Relaxed surfaces of Ca4Tb2Pb2CO (P4/mmm)

Miller indices refer to the conventional cell with roughly a = 4.9 Å, c = 9.8 Å. A slab's termination, or an adsorbate's site, needn't be the most stable one. Unless it was free, the lattice is the bulk crystal's, which may come from another functional.

A (001) slab (2 C, 8 Ca, 2 O, 4 Pb and 4 Tb atoms), relaxed in r2SCAN with the first 10 atoms held:
20
Lattice="4.9056 0 0 0 4.9056 0 0 0 32.4941" pbc="T T F"
C 0 0 12.568
Tb 2.453 0 12.568
Tb 0 2.453 12.568
Ca 0 0 15.048
Pb 2.453 2.453 14.992
O 0 0 17.446
Ca 2.453 0 17.446
Ca 0 2.453 17.446
Ca 0 0 19.844
Pb 2.453 2.453 19.9
Ca 2.453 0 7.642
Ca 0 2.453 7.642
O 0 0 7.76
Ca 0 0 10.073
Pb 2.453 2.453 10.134
C 0 0 22.368
Tb 2.453 0 22.358
Tb 0 2.453 22.358
Pb 2.453 2.453 24.545
Ca 0 0 24.932

A (100) slab (3 C, 12 Ca, 3 O, 6 Pb and 6 Tb atoms), relaxed in r2SCAN with the first 10 atoms held:
30
Lattice="4.9056 0 0 0 9.7559 0 0 0 27.6441" pbc="T T F"
O 0 0 12.596
Ca 2.453 0 12.596
Ca 0 2.398 12.596
C 0 4.878 12.596
Tb 2.453 4.878 12.596
Ca 0 7.358 12.596
Ca 0 0 15.048
Pb 2.453 2.454 15.048
Tb 0 4.878 15.048
Pb 2.453 7.302 15.048
Ca 0 2.377 7.582
Tb 2.453 4.878 7.635
Ca 0 7.379 7.582
Ca 2.453 0 7.789
C 0 4.878 7.759
O 0 0 7.881
Pb 2.453 2.488 10.094
Tb 0 4.878 10.099
Pb 2.453 7.268 10.094
Ca 0 0 10.159
O 0 0 17.45
Ca 2.453 0 17.536
Ca 0 2.365 17.527
Tb 2.453 4.878 17.514
Ca 0 7.391 17.527
C 0 4.878 17.58
Pb 2.453 2.489 19.796
Pb 2.453 7.267 19.796
Tb 0 4.878 19.913
Ca 0 0 20.084

A (110) slab (3 C, 12 Ca, 3 O, 6 Pb and 6 Tb atoms), relaxed in r2SCAN:
30
Lattice="6.9376 0 0 0 9.7559 0 0 0 25.7864" pbc="T T F"
Tb 5.497 4.878 8.041
Ca 5.539 0 8.13
Ca 3.313 2.402 9.311
Ca 3.313 7.353 9.311
C 3.722 4.878 9.352
O 3.695 0 9.463
Pb 6.832 2.471 9.514
Pb 6.832 7.285 9.514
Ca 1.644 0 11.025
Tb 1.609 4.878 11.049
Ca 5.087 0 11.273
Tb 5.059 4.878 11.272
O 6.901 0 12.893
Ca 6.935 2.375 12.893
Pb 3.35 2.466 12.893
C 0.059 4.878 12.893
Pb 3.35 7.29 12.893
Ca 6.935 7.381 12.893
Ca 5.087 0 14.513
Tb 5.059 4.878 14.514
Tb 1.609 4.878 14.737
Ca 1.644 0 14.761
O 3.695 0 16.323
Pb 6.832 2.471 16.273
Pb 6.832 7.285 16.273
C 3.722 4.878 16.435
Ca 3.313 2.402 16.475
Ca 3.313 7.353 16.475
Ca 5.539 0 17.656
Tb 5.497 4.878 17.746

A (201) slab (5 C, 20 Ca, 5 O, 10 Pb and 10 Tb atoms), relaxed in r2SCAN with the first 20 atoms held:
50
Lattice="4.9056 0 0 0 20.1191 0 0 0 26.6893" pbc="T T F"
C 0 3.535 11.258
Tb 2.453 3.535 11.258
Tb 0 13.594 11.258
Pb 2.453 15.945 11.849
Ca 0 5.94 11.863
O 0 8.265 12.448
Ca 2.453 8.265 12.448
Ca 0 18.325 12.448
Pb 2.453 0.586 13.046
Ca 0 10.591 13.032
Tb 0 2.937 13.637
C 0 12.996 13.637
Tb 2.453 12.996 13.637
Pb 2.453 5.287 14.228
Ca 0 15.401 14.242
Ca 0 7.667 14.826
O 0 17.727 14.826
Ca 2.453 17.727 14.826
Pb 2.453 10.047 15.425
Ca 0 20.052 15.411
Ca 0 20.005 7.731
Ca 2.453 9.06 7.781
O 0 9.503 7.943
Ca 0 11.678 8.355
Pb 2.453 1.792 8.47
Tb 2.453 14.229 8.882
Tb 0 4.1 8.958
C 0 14.139 8.973
Ca 0 16.604 9.369
Pb 2.453 6.363 9.572
Ca 0 8.65 9.991
O 0 18.928 10.036
Ca 2.453 18.975 10.102
Ca 0 1.123 10.744
Pb 2.453 11.281 10.65
Tb 2.453 2.34 15.993
Tb 0 12.314 16.005
C 0 2.31 16.117
Pb 2.453 14.695 16.737
Ca 0 4.769 16.801
O 0 7.142 17.024
Ca 2.453 6.93 17.244
Ca 0 17.368 17.261
Pb 2.453 19.539 17.652
Ca 0 9.253 17.915
Tb 2.453 11.635 18.323
C 0 11.776 18.323
Tb 0 1.587 18.353
Pb 2.453 3.83 18.823
Ca 0 14.055 18.922
